Relaxed structures from a DFT study of Rh(Me-amd) adsorbed on Rh(111)

They can include metastable forms and reference structures, such as a clean host or a free molecule. Learned potentials proposed many of the starting structures, and made any amorphous part.

A slab (C4H9N2Rh65), relaxed in rev-vdW-DF2 with the first 32 atoms held:
80
Lattice="10.7803 0 0 -5.3901 9.336 0 0 0 25" pbc="T T F"
Rh 0 1.556 6
Rh 2.695 1.556 6
Rh 5.39 1.556 6
Rh 8.085 1.556 6
Rh -1.347 3.89 6
Rh 1.347 3.89 6
Rh 4.043 3.89 6
Rh 6.738 3.89 6
Rh -2.695 6.224 6
Rh 0 6.224 6
Rh 2.695 6.224 6
Rh 5.39 6.224 6
Rh -4.043 8.558 6
Rh -1.348 8.558 6
Rh 1.348 8.558 6
Rh 4.043 8.558 6
Rh 1.347 0.778 8.2
Rh 4.043 0.778 8.2
Rh 6.738 0.778 8.2
Rh 9.433 0.778 8.2
Rh 0 3.112 8.2
Rh 2.695 3.112 8.2
Rh 5.39 3.112 8.2
Rh 8.085 3.112 8.2
Rh -1.347 5.446 8.2
Rh 1.347 5.446 8.2
Rh 4.043 5.446 8.2
Rh 6.738 5.446 8.2
Rh -2.695 7.78 8.2
Rh 0 7.78 8.2
Rh 2.695 7.78 8.2
Rh 5.39 7.78 8.2
Rh 5.382 0.005 10.363
Rh 8.077 0.004 10.361
Rh 1.344 2.336 10.362
Rh 4.039 2.34 10.363
Rh 9.422 2.339 10.359
Rh 6.726 2.357 10.392
Rh -0.007 4.67 10.361
Rh 2.696 4.671 10.36
Rh 5.386 4.677 10.392
Rh 8.061 4.661 10.378
Rh -1.359 7.003 10.368
Rh 1.346 7.006 10.362
Rh 4.054 6.991 10.387
Rh 6.719 6.994 10.381
Rh -2.704 9.33 10.378
Rh 5.383 9.332 10.361
Rh 5.364 1.541 12.522
Rh -0.015 1.575 12.527
Rh 2.691 1.573 12.543
Rh 8.073 1.552 12.521
Rh -1.332 3.878 12.526
Rh 1.343 3.893 12.53
Rh 4.008 3.889 12.522
Rh -2.598 6.169 12.504
Rh 0.023 6.228 12.536
Rh 2.677 6.229 12.528
Rh 1.326 8.562 12.534
Rh 4.016 8.584 12.518
Rh -4.074 8.662 12.537
Rh -1.382 8.539 12.595
Rh 6.734 3.904 12.682
Rh 5.369 6.229 12.683
Rh -3.484 7.266 14.473
N 6.56 4.016 14.728
N 5.562 6.148 14.798
H 7.926 2.436 14.853
H 4.452 7.922 14.97
C 5.895 4.932 15.4
C 7.105 2.863 15.451
H 3.579 6.473 15.522
C 4.563 6.973 15.514
H 6.342 2.075 15.577
H 7.518 3.152 16.43
H 4.876 7.196 16.547
C 5.424 4.697 16.813
H 4.331 4.81 16.854
H 5.665 3.691 17.162
H 5.856 5.426 17.515

A slab (C4H9N2Rh65), relaxed in rev-vdW-DF2 with the first 32 atoms held:
80
Lattice="10.7803 0 0 -5.3901 9.336 0 0 0 25" pbc="T T F"
Rh 0 1.556 6
Rh 2.695 1.556 6
Rh 5.39 1.556 6
Rh 8.085 1.556 6
Rh -1.347 3.89 6
Rh 1.347 3.89 6
Rh 4.043 3.89 6
Rh 6.738 3.89 6
Rh -2.695 6.224 6
Rh 0 6.224 6
Rh 2.695 6.224 6
Rh 5.39 6.224 6
Rh -4.043 8.558 6
Rh -1.348 8.558 6
Rh 1.348 8.558 6
Rh 4.043 8.558 6
Rh 1.347 0.778 8.2
Rh 4.043 0.778 8.2
Rh 6.738 0.778 8.2
Rh 9.433 0.778 8.2
Rh 0 3.112 8.2
Rh 2.695 3.112 8.2
Rh 5.39 3.112 8.2
Rh 8.085 3.112 8.2
Rh -1.347 5.446 8.2
Rh 1.347 5.446 8.2
Rh 4.043 5.446 8.2
Rh 6.738 5.446 8.2
Rh -2.695 7.78 8.2
Rh 0 7.78 8.2
Rh 2.695 7.78 8.2
Rh 5.39 7.78 8.2
Rh 2.68 9.329 10.35
Rh 2.693 0.012 10.374
Rh 5.387 0.022 10.389
Rh 10.777 0.002 10.363
Rh 1.357 2.329 10.389
Rh 4.046 2.338 10.377
Rh 6.722 2.324 10.382
Rh 9.421 2.326 10.38
Rh -0.001 4.657 10.366
Rh 2.709 4.657 10.378
Rh 5.385 4.662 10.36
Rh 8.082 4.657 10.367
Rh -1.355 7.011 10.355
Rh 1.341 7.003 10.368
Rh 4.037 7.004 10.364
Rh 6.732 7.005 10.361
Rh 0.007 1.549 12.542
Rh 1.315 3.908 12.524
Rh 6.752 3.98 12.496
Rh -2.699 6.231 12.525
Rh -0.01 6.222 12.528
Rh 2.679 6.241 12.533
Rh 5.371 6.242 12.523
Rh -1.351 8.51 12.509
Rh 1.352 8.541 12.542
Rh -4.062 8.551 12.531
Rh 4.033 8.567 12.534
Rh 8.114 1.524 12.554
Rh 2.693 1.563 12.604
Rh -1.359 3.882 12.554
Rh 4.013 3.942 12.641
Rh 5.361 1.537 12.743
N 3.92 1.714 14.24
Rh 6.868 2.637 14.521
C 3.99 3.091 14.71
H -1.452 9.034 14.899
H 1.854 3.191 15.002
C 3.851 0.712 15.322
N 5.224 3.401 15.25
H 5.019 5.516 15.289
C 2.768 3.582 15.476
H 2.706 4.677 15.482
H 2.881 0.791 15.841
C 5.364 4.683 15.933
H 4.675 0.878 16.035
H 6.423 4.854 16.171
H 2.803 3.225 16.523
H 4.79 4.688 16.876

A slab (C4H9N2Rh65), relaxed in rev-vdW-DF2 with the first 32 atoms held:
80
Lattice="10.7803 0 0 -5.3901 9.336 0 0 0 25" pbc="T T F"
Rh 0 1.556 6
Rh 2.695 1.556 6
Rh 5.39 1.556 6
Rh 8.085 1.556 6
Rh -1.347 3.89 6
Rh 1.347 3.89 6
Rh 4.043 3.89 6
Rh 6.738 3.89 6
Rh -2.695 6.224 6
Rh 0 6.224 6
Rh 2.695 6.224 6
Rh 5.39 6.224 6
Rh -4.043 8.558 6
Rh -1.348 8.558 6
Rh 1.348 8.558 6
Rh 4.043 8.558 6
Rh 1.347 0.778 8.2
Rh 4.043 0.778 8.2
Rh 6.738 0.778 8.2
Rh 9.433 0.778 8.2
Rh 0 3.112 8.2
Rh 2.695 3.112 8.2
Rh 5.39 3.112 8.2
Rh 8.085 3.112 8.2
Rh -1.347 5.446 8.2
Rh 1.347 5.446 8.2
Rh 4.043 5.446 8.2
Rh 6.738 5.446 8.2
Rh -2.695 7.78 8.2
Rh 0 7.78 8.2
Rh 2.695 7.78 8.2
Rh 5.39 7.78 8.2
Rh 2.698 0.008 10.354
Rh 8.072 -0.001 10.374
Rh 10.768 0.01 10.355
Rh -1.355 2.346 10.367
Rh 4.04 2.346 10.37
Rh 6.732 2.336 10.366
Rh 1.343 2.36 10.365
Rh -2.695 4.671 10.368
Rh -0.003 4.697 10.394
Rh 2.688 4.698 10.391
Rh 5.379 4.671 10.367
Rh -1.334 7.004 10.377
Rh 1.342 7.013 10.38
Rh 4.02 7.002 10.378
Rh 6.732 7.008 10.356
Rh 0.005 9.335 10.371
Rh -0.007 1.552 12.53
Rh 2.688 1.552 12.529
Rh 5.387 1.566 12.536
Rh 8.069 1.569 12.534
Rh 1.342 3.807 12.515
Rh 6.732 3.893 12.534
Rh -2.74 6.232 12.522
Rh 5.415 6.231 12.522
Rh -4.055 8.571 12.521
Rh -1.39 8.601 12.515
Rh 4.063 8.592 12.51
Rh -1.367 3.888 12.554
Rh 4.052 3.887 12.553
Rh -0.085 6.268 12.637
Rh 2.756 6.26 12.642
Rh 1.34 8.571 12.678
Rh 1.327 5.114 14.62
N 0.203 6.79 14.598
N 2.459 6.788 14.603
C 1.332 7.734 14.618
H -1.414 7.973 15.289
H 4.079 7.97 15.287
H -1.655 6.205 15.357
H 4.316 6.202 15.364
C -0.923 7.007 15.511
C 3.585 7.007 15.514
H 5.837 0.109 15.571
H 7.605 0.11 15.573
C 1.331 8.804 15.686
H -0.58 7.006 16.559
H 3.243 7.012 16.563
H 1.33 8.374 16.705

A slab (C4H9N2Rh65), relaxed in rev-vdW-DF2 with the first 32 atoms held:
80
Lattice="10.7803 0 0 -5.3901 9.336 0 0 0 25" pbc="T T F"
Rh 0 1.556 6
Rh 2.695 1.556 6
Rh 5.39 1.556 6
Rh 8.085 1.556 6
Rh -1.347 3.89 6
Rh 1.347 3.89 6
Rh 4.043 3.89 6
Rh 6.738 3.89 6
Rh -2.695 6.224 6
Rh 0 6.224 6
Rh 2.695 6.224 6
Rh 5.39 6.224 6
Rh -4.043 8.558 6
Rh -1.348 8.558 6
Rh 1.348 8.558 6
Rh 4.043 8.558 6
Rh 1.347 0.778 8.2
Rh 4.043 0.778 8.2
Rh 6.738 0.778 8.2
Rh 9.433 0.778 8.2
Rh 0 3.112 8.2
Rh 2.695 3.112 8.2
Rh 5.39 3.112 8.2
Rh 8.085 3.112 8.2
Rh -1.347 5.446 8.2
Rh 1.347 5.446 8.2
Rh 4.043 5.446 8.2
Rh 6.738 5.446 8.2
Rh -2.695 7.78 8.2
Rh 0 7.78 8.2
Rh 2.695 7.78 8.2
Rh 5.39 7.78 8.2
Rh 4.036 2.323 10.349
Rh 2.688 4.673 10.35
Rh 8.073 0.001 10.379
Rh 1.335 2.323 10.364
Rh 6.737 2.327 10.36
Rh 9.393 2.316 10.422
Rh -2.696 4.671 10.362
Rh -0.01 4.667 10.362
Rh 5.389 4.669 10.357
Rh -4.044 7.006 10.361
Rh -1.339 7 10.36
Rh 1.345 7.018 10.387
Rh 4.042 7.009 10.359
Rh -2.69 9.333 10.38
Rh 0.01 9.324 10.387
Rh 5.372 9.331 10.387
Rh 0.022 1.57 12.525
Rh 2.691 1.56 12.546
Rh 5.351 1.666 12.468
Rh -1.345 3.916 12.54
Rh 1.339 3.888 12.528
Rh 4.024 3.903 12.518
Rh 6.736 3.935 12.519
Rh -2.688 6.245 12.534
Rh -0.012 6.21 12.542
Rh 2.693 6.165 12.502
Rh 5.405 6.216 12.526
Rh -4.041 8.556 12.539
Rh -1.368 8.544 12.584
Rh 4.067 8.532 12.583
Rh 1.401 8.51 12.728
Rh 8.074 1.609 12.771
N 2.865 8.631 14.238
Rh 5.417 0.382 14.495
C 8.394 0.666 14.663
N 7.198 1.335 14.846
H 2.706 6.637 14.92
H 10.452 0.398 15.224
C 2.889 7.643 15.332
H 8.015 3.228 15.425
C 9.581 0.988 15.544
H -0.928 2.049 15.482
H 6.24 3.094 15.453
C 7.174 2.557 15.662
H 3.872 7.643 15.831
H 2.095 7.876 16.064
H 9.35 0.748 16.599
H 7.206 2.286 16.732

A slab (C4H9N2Rh65), relaxed in rev-vdW-DF2 with the first 32 atoms held:
80
Lattice="10.7803 0 0 -5.3901 9.336 0 0 0 25" pbc="T T F"
Rh 0 1.556 6
Rh 2.695 1.556 6
Rh 5.39 1.556 6
Rh 8.085 1.556 6
Rh -1.347 3.89 6
Rh 1.347 3.89 6
Rh 4.043 3.89 6
Rh 6.738 3.89 6
Rh -2.695 6.224 6
Rh 0 6.224 6
Rh 2.695 6.224 6
Rh 5.39 6.224 6
Rh -4.043 8.558 6
Rh -1.348 8.558 6
Rh 1.348 8.558 6
Rh 4.043 8.558 6
Rh 1.347 0.778 8.2
Rh 4.043 0.778 8.2
Rh 6.738 0.778 8.2
Rh 9.433 0.778 8.2
Rh 0 3.112 8.2
Rh 2.695 3.112 8.2
Rh 5.39 3.112 8.2
Rh 8.085 3.112 8.2
Rh -1.347 5.446 8.2
Rh 1.347 5.446 8.2
Rh 4.043 5.446 8.2
Rh 6.738 5.446 8.2
Rh -2.695 7.78 8.2
Rh 0 7.78 8.2
Rh 2.695 7.78 8.2
Rh 5.39 7.78 8.2
Rh 5.394 0.002 10.361
Rh 1.347 2.336 10.364
Rh 4.039 2.335 10.364
Rh 6.735 2.332 10.358
Rh 9.431 2.335 10.357
Rh -0.003 4.683 10.37
Rh 2.693 4.677 10.363
Rh 5.384 4.679 10.368
Rh 8.08 4.672 10.357
Rh -1.356 7.012 10.357
Rh 1.346 7.005 10.372
Rh 4.05 7.003 10.379
Rh 6.733 7.005 10.367
Rh -5.381 9.327 10.379
Rh -2.717 9.326 10.402
Rh 2.713 9.328 10.397
Rh -0.008 1.627 12.514
Rh 2.691 1.598 12.543
Rh 5.382 1.559 12.53
Rh 8.063 1.578 12.53
Rh -1.361 3.9 12.522
Rh 1.342 3.911 12.534
Rh 4.033 3.901 12.529
Rh 6.727 3.892 12.524
Rh -2.696 6.169 12.503
Rh 2.662 6.227 12.526
Rh 1.346 8.571 12.539
Rh 5.376 6.207 12.63
Rh -0.023 6.258 12.564
Rh -1.353 8.61 12.555
Rh 4.036 8.588 12.611
Rh -4.074 8.608 12.762
N 5.261 8.403 14.25
Rh -2.543 7.489 14.548
C 5.346 7.026 14.712
H -0.136 1.08 14.922
H 3.209 6.895 14.991
C 10.577 0.063 15.339
H 6.386 4.614 15.306
N 6.582 6.732 15.258
H 4.08 5.414 15.457
C 4.127 6.51 15.465
C 6.732 5.453 15.944
H 4.223 9.301 15.866
H -4.761 9.241 16.044
H -2.987 5.289 16.177
H 4.149 6.854 16.517
H 6.165 5.452 16.89
